Relaxed surfaces of CsAs6Ni8Sr3Ge2 (P4/mmm)

Miller indices refer to the conventional cell with roughly a = 4.1 Å, c = 22.3 Å. A slab's termination, or an adsorbate's site, needn't be the most stable one. Unless it was free, the lattice is the bulk crystal's, which may come from another functional.

A (001) slab with Cs beyond the crystal's formula (6 As, 2 Cs, 2 Ge, 8 Ni and 3 Sr atoms), relaxed in r2SCAN:
21
Lattice="4.0694 0 0 0 4.0694 0 0 0 39.7991" pbc="T T F"
Cs 0 0 8.586
As 2.035 2.035 10.609
Ni 2.035 0 11.774
Ni 0 2.035 11.774
As 0 0 12.914
Sr 2.035 2.035 14.521
As 0 0 16.11
Ni 2.035 0 17.256
Ni 0 2.035 17.256
Ge 2.035 2.035 18.428
Sr 0 0 19.9
Ge 2.035 2.035 21.371
Ni 2.035 0 22.543
Ni 0 2.035 22.543
As 0 0 23.689
Sr 2.035 2.035 25.278
As 0 0 26.885
Ni 2.035 0 28.025
Ni 0 2.035 28.025
As 2.035 2.035 29.19
Cs 0 0 31.213

A (001) slab (12 As, 2 Cs, 4 Ge, 16 Ni and 6 Sr atoms), relaxed in r2SCAN:
40
Lattice="5.755 0 0 0 5.755 0 0 0 39.7991" pbc="T T F"
Cs 0 0 8.53
As 2.877 0 10.566
As 0 2.877 10.566
Ni 1.45 1.45 11.712
Ni 4.305 1.45 11.712
Ni 1.45 4.305 11.712
Ni 4.305 4.305 11.712
As 0 0 12.805
As 2.877 2.877 12.879
Sr 2.877 0 14.501
Sr 0 2.877 14.501
As 0 0 16.104
As 2.877 2.877 16.104
Ni 1.439 1.439 17.251
Ni 4.316 1.439 17.251
Ni 1.439 4.316 17.251
Ni 4.316 4.316 17.251
Ge 2.877 0 18.42
Ge 0 2.877 18.42
Sr 0 0 19.895
Sr 2.877 2.877 19.904
Ge 2.877 0 21.379
Ge 0 2.877 21.379
Ni 1.438 1.438 22.548
Ni 4.317 1.438 22.548
Ni 1.438 4.317 22.548
Ni 4.317 4.317 22.548
As 0 0 23.695
As 2.877 2.877 23.695
Sr 2.877 0 25.298
Sr 0 2.877 25.298
As 0 0 26.92
As 2.877 2.877 26.994
Ni 1.427 1.427 28.087
Ni 4.328 1.427 28.087
Ni 1.427 4.328 28.087
Ni 4.328 4.328 28.087
As 2.877 0 29.233
As 0 2.877 29.233
Cs 2.877 2.877 31.269
